Relaxed structures: amorphous Hf0.7Ta0.3O1.31N0.56 on GaN

The learned potential PET-MAD made the insulator by melting and quenching. DFT then relaxed each cell, the stacks only partly.

A periodic stack with two interfaces, and hydrogen caps where the channel is cut (Ga120H18Hf26N143O54Ta11), relaxed in r2SCAN:
372
Lattice="9.5674 5.5237 0 -9.5674 5.5237 0 0 0 44.5645" pbc="T T T"
Ga -1.591 2.753 0.036
Ga -3.192 5.518 0.035
Ga 1.646 8.252 0.046
Ga 4.796 8.263 0.007
Ga 0.03 5.507 0.095
Ga 3.246 5.482 0.103
Ga -1.573 8.289 0.074
N 0.041 1.849 0.579
N 3.201 1.854 0.572
N -7.95 4.604 0.584
N -1.583 4.6 0.644
N -4.791 4.59 0.664
N 1.624 4.583 0.661
N 4.861 4.585 0.652
N -3.167 7.349 0.666
N 3.213 7.334 0.688
N 0.038 7.356 0.677
N 6.398 7.351 0.664
N -1.545 10.142 0.664
Ga 0.011 1.843 2.562
Ga 3.189 1.846 2.552
Ga -7.971 4.608 2.57
Ga -4.79 4.601 2.597
Ga -1.599 4.603 2.603
Ga 1.598 4.594 2.606
Ga 4.802 4.597 2.596
Ga 7.98 4.611 2.599
Ga -3.193 7.364 2.6
Ga 0.005 7.367 2.617
Ga 3.193 7.363 2.618
Ga 6.377 7.36 2.6
N 0 0 3.237
N -4.784 2.762 3.237
N -1.595 2.762 3.237
N 1.595 2.762 3.237
N 4.784 2.762 3.237
N -6.378 5.524 3.237
N -3.189 5.524 3.237
N 0 5.524 3.237
N 3.189 5.524 3.237
N 6.378 5.524 3.237
N -1.595 8.286 3.237
N 1.595 8.286 3.237
Ga 0 0 5.194
Ga -4.784 2.762 5.194
Ga -1.595 2.762 5.194
Ga 1.595 2.762 5.194
Ga 4.784 2.762 5.194
Ga -6.378 5.524 5.194
Ga -3.189 5.524 5.194
Ga 0 5.524 5.194
Ga 3.189 5.524 5.194
Ga 6.378 5.524 5.194
Ga -1.595 8.286 5.194
Ga 1.595 8.286 5.194
N -3.189 1.841 5.835
N 0 1.841 5.835
N 3.189 1.841 5.835
N -7.973 4.603 5.835
N -4.784 4.603 5.835
N -1.595 4.603 5.835
N 1.595 4.603 5.835
N 4.784 4.603 5.835
N 7.973 4.603 5.835
N -3.189 7.365 5.835
N 0 7.365 5.835
N 3.189 7.365 5.835
Ga -3.189 1.841 7.792
Ga 0 1.841 7.792
Ga 3.189 1.841 7.792
Ga -7.973 4.603 7.792
Ga -4.784 4.603 7.792
Ga -1.595 4.603 7.792
Ga 1.595 4.603 7.792
Ga 4.784 4.603 7.792
Ga 7.973 4.603 7.792
Ga -3.189 7.365 7.792
Ga 0 7.365 7.792
Ga 3.189 7.365 7.792
N 0 0 8.432
N -4.784 2.762 8.432
N -1.595 2.762 8.432
N 1.595 2.762 8.432
N 4.784 2.762 8.432
N -6.378 5.524 8.432
N -3.189 5.524 8.432
N 0 5.524 8.432
N 3.189 5.524 8.432
N 6.378 5.524 8.432
N -1.595 8.286 8.432
N 1.595 8.286 8.432
Ga 0 0 10.389
Ga -4.784 2.762 10.389
Ga -1.595 2.762 10.389
Ga 1.595 2.762 10.389
Ga 4.784 2.762 10.389
Ga -6.378 5.524 10.389
Ga -3.189 5.524 10.389
Ga 0 5.524 10.389
Ga 3.189 5.524 10.389
Ga 6.378 5.524 10.389
Ga -1.595 8.286 10.389
Ga 1.595 8.286 10.389
N -3.189 1.841 11.029
N 0 1.841 11.029
N 3.189 1.841 11.029
N -7.973 4.603 11.029
N -4.784 4.603 11.029
N -1.595 4.603 11.029
N 1.595 4.603 11.029
N 4.784 4.603 11.029
N 7.973 4.603 11.029
N -3.189 7.365 11.029
N 0 7.365 11.029
N 3.189 7.365 11.029
H -3.189 1.841 12.049
H 0 1.841 12.049
H 3.189 1.841 12.049
H -7.973 4.603 12.049
H -1.595 4.603 12.049
H 4.784 4.603 12.049
H -3.189 7.365 12.049
H 0 7.365 12.049
H 3.189 7.365 12.049
H -3.189 1.841 16.009
H 0 1.841 16.009
H 3.189 1.841 16.009
H -7.973 4.603 16.009
H -1.595 4.603 16.009
H 4.784 4.603 16.009
H -3.189 7.365 16.009
H 0 7.365 16.009
H 3.189 7.365 16.009
N -3.189 1.841 17.029
N 0 1.841 17.029
N 3.189 1.841 17.029
N -7.973 4.603 17.029
N -4.784 4.603 17.029
N -1.595 4.603 17.029
N 1.595 4.603 17.029
N 4.784 4.603 17.029
N 7.973 4.603 17.029
N -3.189 7.365 17.029
N 0 7.365 17.029
N 3.189 7.365 17.029
Ga 0 0 17.669
Ga -4.784 2.762 17.669
Ga -1.595 2.762 17.669
Ga 1.595 2.762 17.669
Ga 4.784 2.762 17.669
Ga -6.378 5.524 17.669
Ga -3.189 5.524 17.669
Ga 0 5.524 17.669
Ga 3.189 5.524 17.669
Ga 6.378 5.524 17.669
Ga -1.595 8.286 17.669
Ga 1.595 8.286 17.669
N 0 0 19.626
N -4.784 2.762 19.626
N -1.595 2.762 19.626
N 1.595 2.762 19.626
N 4.784 2.762 19.626
N -6.378 5.524 19.626
N -3.189 5.524 19.626
N 0 5.524 19.626
N 3.189 5.524 19.626
N 6.378 5.524 19.626
N -1.595 8.286 19.626
N 1.595 8.286 19.626
Ga -3.189 1.841 20.266
Ga 0 1.841 20.266
Ga 3.189 1.841 20.266
Ga -7.973 4.603 20.266
Ga -4.784 4.603 20.266
Ga -1.595 4.603 20.266
Ga 1.595 4.603 20.266
Ga 4.784 4.603 20.266
Ga 7.973 4.603 20.266
Ga -3.189 7.365 20.266
Ga 0 7.365 20.266
Ga 3.189 7.365 20.266
N -3.189 1.841 22.223
N 0 1.841 22.223
N 3.189 1.841 22.223
N -7.973 4.603 22.223
N -4.784 4.603 22.223
N -1.595 4.603 22.223
N 1.595 4.603 22.223
N 4.784 4.603 22.223
N 7.973 4.603 22.223
N -3.189 7.365 22.223
N 0 7.365 22.223
N 3.189 7.365 22.223
Ga 0 0 22.863
Ga -4.784 2.762 22.863
Ga -1.595 2.762 22.863
Ga 1.595 2.762 22.863
Ga 4.784 2.762 22.863
Ga -6.378 5.524 22.863
Ga -3.189 5.524 22.863
Ga 0 5.524 22.863
Ga 3.189 5.524 22.863
Ga 6.378 5.524 22.863
Ga -1.595 8.286 22.863
Ga 1.595 8.286 22.863
N 0 0 24.82
N -4.784 2.762 24.82
N -1.595 2.762 24.82
N 1.595 2.762 24.82
N 4.784 2.762 24.82
N -6.378 5.524 24.82
N -3.189 5.524 24.82
N 0 5.524 24.82
N 3.189 5.524 24.82
N 6.378 5.524 24.82
N -1.595 8.286 24.82
N 1.595 8.286 24.82
Ga -7.971 4.606 25.444
Ga 7.971 4.605 25.442
Ga -3.183 1.839 25.455
Ga 0.004 1.849 25.457
Ga 3.189 1.843 25.485
Ga -4.777 4.608 25.462
Ga -1.596 4.612 25.498
Ga 1.581 4.604 25.491
Ga 4.783 4.597 25.465
Ga -3.202 7.363 25.487
Ga 0.002 7.358 25.454
Ga 3.187 7.361 25.463
N -0.001 1.857 27.387
N -7.977 4.605 27.374
N -4.768 4.602 27.399
N 1.547 4.614 27.445
N 4.776 4.598 27.399
N -6.388 7.354 27.436
N -0.004 7.357 27.392
N 3.179 7.362 27.42
N 6.396 7.354 27.405
N -1.604 10.12 27.37
N -1.609 4.622 27.476
N -3.22 7.363 27.453
Ga -4.766 2.757 27.989
Ga -1.585 2.756 28.029
Ga -6.391 5.494 28.033
Ga 3.177 5.51 28.028
Ga 6.379 5.508 28.023
Ga -1.59 8.283 27.972
Ga 1.569 8.301 27.997
Ga -0.009 11.04 27.988
Ga 1.578 2.756 28.098
Ga 4.747 2.779 28.132
Ga -3.213 5.528 28.124
Ga -0.02 5.56 28.16
O -0.025 0.144 29.776
O 3.15 5.208 29.84
O 4.833 8.168 29.826
O -1.531 8.336 29.825
O 1.503 8.348 29.848
O -1.559 2.776 29.919
O -6.207 5.205 29.852
O 6.386 5.439 29.873
N 1.602 2.742 30.011
O -3.267 5.518 30.039
O -0.302 5.812 30.007
N 4.686 2.795 30.072
Ta 2.968 3.675 30.886
Hf 0.021 1.584 31.012
Hf 3.23 8.781 31.005
Hf -3.022 9.111 30.975
Hf -1.737 4.494 31.141
Hf -4.955 6.307 31.092
Hf 6.075 7.073 31.228
Hf -0.02 7.616 31.162
O 4.196 7.111 31.934
O -1.629 1.046 32.105
O -3.057 3.372 32.051
O -0.143 3.521 32.087
O -3.526 7.408 32.174
O 3.304 2.081 32.319
N -5.55 4.708 32.294
O 1.733 7.863 32.257
O 5.941 4.998 32.369
N -1.293 8.861 32.402
O 2.352 4.733 32.459
O -8.523 6.104 32.485
O -0.873 6.011 32.576
Hf 2.902 6.601 33.449
Hf 7.535 5.142 33.497
Ta 0.529 4.495 33.631
Ta -7.332 6.741 33.729
Hf -2.18 7.354 33.66
Ta -4.921 4.424 34.107
O -3.284 5.591 34.089
O 1.151 6.094 34.361
N 3.888 8.134 34.423
O 1.906 3.096 34.481
O 6.667 6.469 34.764
O -2.506 9.135 34.824
N -6.299 5.553 34.867
N -0.642 3.849 34.995
O 3.928 5.597 35.063
O 0.789 0.831 35.166
N -3.706 3.599 35.644
Ta 5.241 7.362 35.609
Hf -2.187 4.885 35.843
O -1.954 6.94 35.766
Hf 3.273 4.025 36.045
Hf 0.399 2.475 36.271
N -4.766 8.271 36.317
Hf -7.369 5.371 36.689
Ta -2.917 8.498 36.691
O 1.323 4.337 36.797
N 2.256 1.927 37.198
O 2.512 8.947 37.44
N 6.62 4.818 37.537
N -1.069 1.784 37.572
O 4.982 7.445 37.59
N 0.311 10.301 37.629
N -5.582 5.481 37.847
N -2.177 4.774 37.901
N 3.617 4.708 38.058
O 1.393 6.76 38.1
Ta -5.594 7.317 38.154
O -3.547 7.374 38.243
O -1.128 7.979 38.182
Ta 8.273 5.513 38.259
Ta 1.764 5.052 38.527
Hf 0.801 8.583 38.644
Hf -5.502 3.605 38.7
Hf 5.128 5.811 38.892
Hf -1.601 3.171 38.974
Hf -1.974 6.401 39.144
O 0.316 3.902 39.164
O 3.852 7.204 39.867
O 2.463 9.547 39.965
N -5.922 7.547 40.146
N -2.911 1.995 40.236
N 7.856 5.012 40.193
O -4.472 4.641 40.33
O -0.201 6.417 40.291
O 4.997 4.67 40.598
O 2.046 4.953 40.565
O 0.211 8.886 40.638
O -0.214 2.094 40.697
O -1.72 4.503 40.654
O -2.993 7.281 40.709
Hf 0.217 4.079 41.268
Ta -1.609 0.987 41.377
Hf -4.753 6.401 41.442
Hf 3.405 3.622 41.461
Hf -2.949 9.171 41.509
Hf -3.336 3.583 41.67
Hf 1.613 10.064 41.69
Hf 3.385 7.08 41.792
Ta -0.071 7.411 41.908
O 0.106 0.064 42.605
O 1.645 3.146 42.586
O -6.391 5.526 42.615
N 1.695 8.164 42.648
N -4.65 8.266 42.614
O -1.698 2.755 42.749
O 6.809 5.455 42.71
N 4.75 8.117 42.707
O -3.466 5.341 42.784
O 3.398 5.404 42.827
O 0.069 5.602 42.782
N -1.487 8.286 42.767
Ga 1.62 2.788 44.447
Ga -9.555 5.527 44.499
Ga -6.337 5.527 44.527
Ga -4.726 8.28 44.502
Ga 6.436 5.528 44.56

A periodic stack with two interfaces, and hydrogen caps where the channel is cut (Ga120H18Hf26N143O54Ta11), relaxed in r2SCAN:
372
Lattice="9.5674 5.5237 0 -9.5674 5.5237 0 0 0 44.2934" pbc="T T T"
Ga 1.609 2.881 0.047
Ga -6.4 5.626 0.026
Ga -3.172 5.572 0.021
Ga 0.002 5.624 0.011
Ga 6.396 5.596 0.046
Ga 0.036 0.058 0.073
Ga -1.578 2.841 0.067
Ga -1.551 8.351 0.052
Ga 4.819 2.871 0.151
N -4.801 4.666 0.597
N 1.626 4.716 0.646
N 4.769 4.728 0.636
N -3.155 7.422 0.641
N 3.199 7.446 0.557
N 0.039 7.469 0.64
N -3.206 1.906 0.652
N 0.04 1.915 0.66
N 3.21 1.944 0.67
N -7.949 4.668 0.669
N -1.572 4.688 0.682
N 7.988 4.66 0.669
Ga 3.19 7.377 2.534
Ga 3.186 1.85 2.614
Ga -3.2 1.852 2.588
Ga 0.006 1.852 2.606
Ga -7.969 4.601 2.597
Ga -4.789 4.602 2.565
Ga -1.588 4.615 2.608
Ga 1.603 4.625 2.585
Ga 4.772 4.634 2.596
Ga 7.975 4.609 2.612
Ga -3.178 7.365 2.607
Ga 0.013 7.38 2.583
N 0 0 3.237
N -4.784 2.762 3.237
N -1.595 2.762 3.237
N 1.595 2.762 3.237
N 4.784 2.762 3.237
N -6.378 5.524 3.237
N -3.189 5.524 3.237
N 0 5.524 3.237
N 3.189 5.524 3.237
N 6.378 5.524 3.237
N -1.595 8.286 3.237
N 1.595 8.286 3.237
Ga 0 0 5.194
Ga -4.784 2.762 5.194
Ga -1.595 2.762 5.194
Ga 1.595 2.762 5.194
Ga 4.784 2.762 5.194
Ga -6.378 5.524 5.194
Ga -3.189 5.524 5.194
Ga 0 5.524 5.194
Ga 3.189 5.524 5.194
Ga 6.378 5.524 5.194
Ga -1.595 8.286 5.194
Ga 1.595 8.286 5.194
N -3.189 1.841 5.835
N 0 1.841 5.835
N 3.189 1.841 5.835
N -7.973 4.603 5.835
N -4.784 4.603 5.835
N -1.595 4.603 5.835
N 1.595 4.603 5.835
N 4.784 4.603 5.835
N 7.973 4.603 5.835
N -3.189 7.365 5.835
N 0 7.365 5.835
N 3.189 7.365 5.835
Ga -3.189 1.841 7.792
Ga 0 1.841 7.792
Ga 3.189 1.841 7.792
Ga -7.973 4.603 7.792
Ga -4.784 4.603 7.792
Ga -1.595 4.603 7.792
Ga 1.595 4.603 7.792
Ga 4.784 4.603 7.792
Ga 7.973 4.603 7.792
Ga -3.189 7.365 7.792
Ga 0 7.365 7.792
Ga 3.189 7.365 7.792
N 0 0 8.432
N -4.784 2.762 8.432
N -1.595 2.762 8.432
N 1.595 2.762 8.432
N 4.784 2.762 8.432
N -6.378 5.524 8.432
N -3.189 5.524 8.432
N 0 5.524 8.432
N 3.189 5.524 8.432
N 6.378 5.524 8.432
N -1.595 8.286 8.432
N 1.595 8.286 8.432
Ga 0 0 10.389
Ga -4.784 2.762 10.389
Ga -1.595 2.762 10.389
Ga 1.595 2.762 10.389
Ga 4.784 2.762 10.389
Ga -6.378 5.524 10.389
Ga -3.189 5.524 10.389
Ga 0 5.524 10.389
Ga 3.189 5.524 10.389
Ga 6.378 5.524 10.389
Ga -1.595 8.286 10.389
Ga 1.595 8.286 10.389
N -3.189 1.841 11.029
N 0 1.841 11.029
N 3.189 1.841 11.029
N -7.973 4.603 11.029
N -4.784 4.603 11.029
N -1.595 4.603 11.029
N 1.595 4.603 11.029
N 4.784 4.603 11.029
N 7.973 4.603 11.029
N -3.189 7.365 11.029
N 0 7.365 11.029
N 3.189 7.365 11.029
H -3.189 1.841 12.049
H 0 1.841 12.049
H 3.189 1.841 12.049
H -7.973 4.603 12.049
H -1.595 4.603 12.049
H 4.784 4.603 12.049
H -3.189 7.365 12.049
H 0 7.365 12.049
H 3.189 7.365 12.049
H -3.189 1.841 16.009
H 0 1.841 16.009
H 3.189 1.841 16.009
H -7.973 4.603 16.009
H -1.595 4.603 16.009
H 4.784 4.603 16.009
H -3.189 7.365 16.009
H 0 7.365 16.009
H 3.189 7.365 16.009
N -3.189 1.841 17.029
N 0 1.841 17.029
N 3.189 1.841 17.029
N -7.973 4.603 17.029
N -4.784 4.603 17.029
N -1.595 4.603 17.029
N 1.595 4.603 17.029
N 4.784 4.603 17.029
N 7.973 4.603 17.029
N -3.189 7.365 17.029
N 0 7.365 17.029
N 3.189 7.365 17.029
Ga 0 0 17.669
Ga -4.784 2.762 17.669
Ga -1.595 2.762 17.669
Ga 1.595 2.762 17.669
Ga 4.784 2.762 17.669
Ga -6.378 5.524 17.669
Ga -3.189 5.524 17.669
Ga 0 5.524 17.669
Ga 3.189 5.524 17.669
Ga 6.378 5.524 17.669
Ga -1.595 8.286 17.669
Ga 1.595 8.286 17.669
N 0 0 19.626
N -4.784 2.762 19.626
N -1.595 2.762 19.626
N 1.595 2.762 19.626
N 4.784 2.762 19.626
N -6.378 5.524 19.626
N -3.189 5.524 19.626
N 0 5.524 19.626
N 3.189 5.524 19.626
N 6.378 5.524 19.626
N -1.595 8.286 19.626
N 1.595 8.286 19.626
Ga -3.189 1.841 20.266
Ga 0 1.841 20.266
Ga 3.189 1.841 20.266
Ga -7.973 4.603 20.266
Ga -4.784 4.603 20.266
Ga -1.595 4.603 20.266
Ga 1.595 4.603 20.266
Ga 4.784 4.603 20.266
Ga 7.973 4.603 20.266
Ga -3.189 7.365 20.266
Ga 0 7.365 20.266
Ga 3.189 7.365 20.266
N -3.189 1.841 22.223
N 0 1.841 22.223
N 3.189 1.841 22.223
N -7.973 4.603 22.223
N -4.784 4.603 22.223
N -1.595 4.603 22.223
N 1.595 4.603 22.223
N 4.784 4.603 22.223
N 7.973 4.603 22.223
N -3.189 7.365 22.223
N 0 7.365 22.223
N 3.189 7.365 22.223
Ga 0 0 22.863
Ga -4.784 2.762 22.863
Ga -1.595 2.762 22.863
Ga 1.595 2.762 22.863
Ga 4.784 2.762 22.863
Ga -6.378 5.524 22.863
Ga -3.189 5.524 22.863
Ga 0 5.524 22.863
Ga 3.189 5.524 22.863
Ga 6.378 5.524 22.863
Ga -1.595 8.286 22.863
Ga 1.595 8.286 22.863
N 0 0 24.82
N -4.784 2.762 24.82
N -1.595 2.762 24.82
N 1.595 2.762 24.82
N 4.784 2.762 24.82
N -6.378 5.524 24.82
N -3.189 5.524 24.82
N 0 5.524 24.82
N 3.189 5.524 24.82
N 6.378 5.524 24.82
N -1.595 8.286 24.82
N 1.595 8.286 24.82
Ga 0.005 7.349 25.447
Ga -3.202 7.355 25.417
Ga 6.374 7.361 25.443
Ga -1.599 10.123 25.445
Ga -0.001 1.83 25.471
Ga -4.792 4.597 25.483
Ga -1.595 4.606 25.469
Ga 1.601 4.591 25.486
Ga 4.779 4.605 25.474
Ga -6.384 7.351 25.476
Ga 3.191 7.351 25.503
Ga 1.6 10.116 25.478
N -3.24 7.288 27.331
N -0.035 1.742 27.434
N -4.81 4.536 27.439
N 1.6 4.506 27.43
N -1.611 4.567 27.43
N 4.775 4.562 27.417
N -6.401 7.274 27.421
N -0.01 7.265 27.387
N 6.364 7.309 27.358
N -1.617 10.031 27.386
N 1.586 10.033 27.433
N 3.185 7.284 27.495
Ga -1.64 8.168 27.895
Ga -1.638 2.7 27.99
Ga -3.218 5.479 28.029
Ga 6.377 5.471 28.043
Ga -4.801 8.229 27.997
Ga -0.043 10.921 28.034
Ga 1.572 2.654 28.084
Ga -6.398 5.44 28.143
Ga 0.009 5.429 28.081
Ga 1.563 8.184 28.054
Ga 4.807 8.204 28.077
Ga 3.193 5.418 28.172
O -1.775 7.857 29.721
O -1.674 2.818 29.835
O 6.612 5.696 29.809
O -4.475 2.75 29.911
O 0.196 5.17 29.924
O -3.451 5.645 29.891
O 1.23 7.775 29.901
N -4.778 8.249 29.883
O 0.081 10.525 29.887
N 1.527 2.336 30.002
N 3.048 5.243 30.084
N -6.526 5.27 30.09
Ta -8.076 6.076 30.877
Ta -3.418 7.447 30.937
Hf 3.198 3.357 31.024
Hf -4.747 4.42 31.027
Ta 1.675 6.218 31.036
Hf -0.277 3.449 31.08
Hf -0.423 8.684 31.066
Hf 6.696 7.069 31.158
N -0.684 1.48 32.063
O 1.548 4.336 32.142
O -0.016 6.953 32.12
N -2.185 8.517 32.078
O -1.365 4.557 32.217
O -4.042 6.076 32.247
O -3.739 3.118 32.301
O 2.543 7.337 32.278
O 0.745 9.977 32.323
O 5.898 5.839 32.495
N 2.171 1.463 32.556
N 4.59 2.924 32.624
O -5.912 4.449 32.822
Hf 6.235 4.141 33.248
Ta -5.679 6.727 33.468
Hf -1.174 5.941 33.603
Hf 2.112 8.81 33.615
Ta -0.003 0.545 33.679
Hf 1.606 3.44 34.065
Hf -4.293 3.541 34.185
N 8.176 4.938 34.523
O -2.508 4.536 34.631
O -7.888 5.116 34.709
O -2.734 1.949 34.809
N 0.088 4.825 34.761
O -4.895 5.474 34.836
O 0.6 7.828 34.776
N 0.274 2.024 34.886
N 3.563 8.006 34.879
N 2.758 4.916 34.99
N 3.202 2.166 35.073
N -2.239 7.123 35.089
O 5.859 4.145 35.242
Hf -1.27 3.251 35.663
Hf 1.387 6.131 35.795
Hf -1.121 8.588 35.789
Hf 4.051 3.843 35.982
Ta 6.875 5.903 35.964
Hf -3.333 5.713 36.274
Hf -7.165 5.942 36.462
N -4.091 3.585 36.599
O 5.057 6.135 36.561
Ta 4.039 7.872 36.729
O -6.643 4.058 37.167
O -1.985 9.878 37.169
N -1.798 1.487 37.343
O -5.227 6.355 37.288
N -1.751 4.371 37.377
O 0.891 4.938 37.414
O 2.341 7.102 37.419
O -0.172 7.54 37.386
O 0.668 10.443 37.441
O 1.567 1.966 37.658
O 3.466 4.033 37.843
O -2.785 6.648 38.029
Hf 1.435 8.737 38.301
Hf -3.013 2.993 38.365
Ta 1.776 3.601 38.486
Hf -0.825 5.872 38.464
Hf 8.637 5.479 38.564
Hf -4.49 6.307 39.142
O 4.634 7.638 39.056
O -3.593 4.591 39.748
O 0.37 4.411 39.781
O 2.711 9.265 39.887
N 0.116 9.19 39.952
O 0.147 0.84 40.11
O -2.318 2.368 40.149
O 7.265 5.037 40.068
O -6.363 6.309 40.063
O 2.692 3.59 40.205
O -1.201 6.698 40.211
O 1.646 6.7 40.246
O -4.263 7.955 40.249
Hf 3.503 7.659 40.782
Hf -8.002 5.028 41.097
Ta 0.076 7.757 41.236
Hf -3.033 9.18 41.344
Ta 1.462 4.953 41.395
Hf -1.462 1.019 41.468
Hf 3.447 2.22 41.47
Ta -3.103 3.729 41.555
N -4.693 2.869 42.206
O 3.131 5.818 42.204
N 1.591 8.649 42.266
N 0.213 5.787 42.449
O -1.524 8.37 42.4
O 0.032 0.096 42.521
N -1.697 2.78 42.516
O 1.862 3.244 42.497
O -3.149 5.362 42.482
O 6.62 5.388 42.484
O -6.719 6.03 42.521
O 4.942 3.051 42.596
Ga -4.777 2.824 44.159
Ga 3.191 5.635 44.155
Ga 1.625 8.399 44.153
